Relaxed point defects in V4Hf2Al3C3 (C2/c)

Each is one defect in a periodic cell, named by the atoms that it adds and removes. Nearby atoms may have rearranged, and its site needn't be the most stable one. Unless it was free, the lattice is the bulk crystal's, which may come from another functional.

One C vacancy (Al24C23Hf16V32), relaxed in r2SCAN:
95
Lattice="0 -10.445 0 9.0715 5.2225 -0.0107 -3.0444 0 13.1837" pbc="T T T"
C 0.753 -9.167 0.004
C 2.265 -6.522 -0.003
C 0.769 -3.939 0
C 3.758 -3.882 0
C 6.797 -3.905 -0.008
C 2.281 -1.281 -0.002
C 5.287 -1.297 -0.005
C 6.778 1.307 -0.007
C 8.294 3.954 -0.01
V 2.318 -8.296 0.953
V 0.755 -5.699 1.006
V 6.76 -5.622 0.996
V 5.29 -3.072 1.005
V 2.225 -3.01 1.009
V 0.766 -0.475 1.005
V 6.747 -0.399 0.991
V 5.258 2.156 0.992
Hf 3.808 -5.641 1.46
Hf 8.354 -3.025 1.459
Hf 3.808 -0.456 1.531
Hf 8.34 2.196 1.462
Al 1.439 -7.021 3.281
Al -0.756 -5.575 3.295
Al 1.587 -4.406 3.269
Al 5.964 -4.399 3.305
Al 3.774 -2.96 3.297
Al 1.432 -1.79 3.315
Al 6.114 -1.786 3.27
Al 1.567 0.818 3.274
Al 5.985 0.822 3.305
Al 3.778 2.224 3.276
Al 6.112 3.433 3.252
Al 8.308 4.874 3.284
Hf -0.792 -8.256 5.117
Hf 3.739 -5.644 5.108
Hf -0.802 -3.035 5.114
Hf 3.739 -0.426 5.11
V 2.259 -8.318 5.561
V 6.794 -5.705 5.569
V 0.787 -5.639 5.577
V 2.255 -3.103 5.575
V 5.326 -3.027 5.575
V 6.8 -0.49 5.568
V 0.782 -0.417 5.579
V 5.322 2.196 5.559
C 2.243 -6.564 6.586
C -0.741 -6.503 6.597
C 6.781 -3.951 6.587
C 0.745 -3.924 6.59
C 3.79 -3.893 6.588
C -0.749 -1.28 6.595
C 2.239 -1.343 6.586
C 5.286 -1.311 6.584
C 0.75 1.303 6.59
C 3.789 1.335 6.58
C 6.777 1.271 6.579
C 5.285 3.913 6.579
V 0.713 -7.426 7.616
V 5.244 -4.817 7.6
V -0.763 -4.743 7.607
V 0.708 -2.209 7.603
V 3.772 -2.134 7.596
V 5.246 0.409 7.592
V -0.761 0.479 7.615
V 3.776 3.092 7.595
Hf 2.29 -4.81 8.068
Hf 6.83 -2.194 8.061
Hf 2.296 0.414 8.057
Hf 6.828 3.029 8.058
Al -2.279 -10.088 9.904
Al -0.062 -8.677 9.918
Al 2.262 -7.473 9.884
Al 0.061 -6.058 9.898
Al 4.446 -6.04 9.903
Al -2.282 -4.877 9.891
Al -0.093 -3.437 9.909
Al 4.594 -3.429 9.863
Al 2.25 -2.256 9.881
Al 0.05 -0.835 9.869
Al 4.444 -0.82 9.895
Al 4.595 1.789 9.859
Hf 2.253 0.405 11.641
Hf -2.319 -7.41 11.717
Hf 2.206 -4.807 11.711
Hf -2.321 -2.182 11.711
V 0.736 -7.463 12.226
V -0.742 -4.805 12.176
V 5.261 -4.73 12.169
V 3.782 -2.186 12.165
V 0.731 -2.105 12.181
V -0.745 0.455 12.184
V 5.261 0.492 12.162
V 3.788 3.018 12.17
C 2.273 -6.541 13.173
C 5.252 -1.27 13.171
